Relaxed crystal structures

PbAs3 (R-3m), relaxed in r2SCAN+rVV10:
{"group": "R-3m", "cell": {"a": 7.96, "c": 11.225}, "sites": [["Pb", "6c", 0, 0, 0.2563], ["As", "18h", 0.1549, 0.8451, 0.0536]]}

BaPd2As2 (C2/m), relaxed in r2SCAN+rVV10:
{"group": "I2/m", "cell": {"a": 4.531, "b": 4.479, "c": 10.362, "beta": 89.98}, "sites": [["Ba", "2a", 0, 0, 0], ["Pd", "4i", 0.5399, 0, 0.246], ["As", "4i", 0.0231, 0, 0.3695]]}

LaRu2As2 (I4/mmm), relaxed in r2SCAN+rVV10:
{"group": "I4/mmm", "cell": {"a": 4.169, "c": 10.811}, "sites": [["La", "2a", 0, 0, 0], ["Ru", "4d", 0, 0.5, 0.25], ["As", "4e", 0, 0, 0.3633]]}

PbAs (Fm-3m), relaxed in PBEsol:
{"group": "Fm-3m", "cell": {"a": 5.896}, "sites": [["Pb", "4a", 0, 0, 0], ["As", "4b", 0.5, 0.5, 0.5]]}

SrPdPtAs2 (I-4m2), relaxed in r2SCAN+rVV10:
{"group": "I-4m2", "cell": {"a": 4.419, "c": 10.164}, "sites": [["Sr", "2a", 0, 0, 0], ["Pd", "2c", 0, 0.5, 0.25], ["Pt", "2d", 0, 0.5, 0.75], ["As", "4e", 0, 0, 0.3727]]}

SrPt2As2 (I4/mmm), relaxed in r2SCAN+rVV10:
{"group": "I4/mmm", "cell": {"a": 4.48, "c": 10.088}, "sites": [["Sr", "2a", 0, 0, 0], ["Pt", "4d", 0, 0.5, 0.25], ["As", "4e", 0, 0, 0.367]]}

AcRu2As2 (I4/mmm), relaxed in r2SCAN+rVV10:
{"group": "I4/mmm", "cell": {"a": 4.186, "c": 11.368}, "sites": [["Ac", "2a", 0, 0, 0], ["Ru", "4d", 0, 0.5, 0.25], ["As", "4e", 0, 0, 0.3573]]}

BaRh2As2 (I4/mmm), relaxed in PBEsol:
{"group": "I4/mmm", "cell": {"a": 4.018, "c": 12.797}, "sites": [["Ba", "2a", 0, 0, 0], ["Rh", "4d", 0, 0.5, 0.25], ["As", "4e", 0, 0, 0.3576]]}

BaRhPdAs2 (I-4m2), relaxed in PBEsol:
{"group": "I-4m2", "cell": {"a": 4.201, "c": 12.038}, "sites": [["Ba", "2a", 0, 0, 0], ["Rh", "2c", 0, 0.5, 0.25], ["Pd", "2d", 0, 0.5, 0.75], ["As", "4e", 0, 0, 0.3572]]}

Pb2As (P-3m1), relaxed in r2SCAN+rVV10:
{"group": "P-3m1", "cell": {"a": 4.111, "c": 5.926}, "sites": [["As", "1a", 0, 0, 0], ["Pb", "2d", "1/3", "2/3", 0.2882]]}

BaPtAs (P-6m2), relaxed in PBEsol:
{"group": "P-6m2", "cell": {"a": 4.296, "c": 4.736}, "sites": [["Ba", "1a", 0, 0, 0], ["Pt", "1d", "1/3", "2/3", 0.5], ["As", "1f", "2/3", "1/3", 0.5]]}

SrPtAs (P-6m2), relaxed in r2SCAN+rVV10:
{"group": "P-6m2", "cell": {"a": 4.258, "c": 4.448}, "sites": [["Sr", "1a", 0, 0, 0], ["Pt", "1d", "1/3", "2/3", 0.5], ["As", "1f", "2/3", "1/3", 0.5]]}
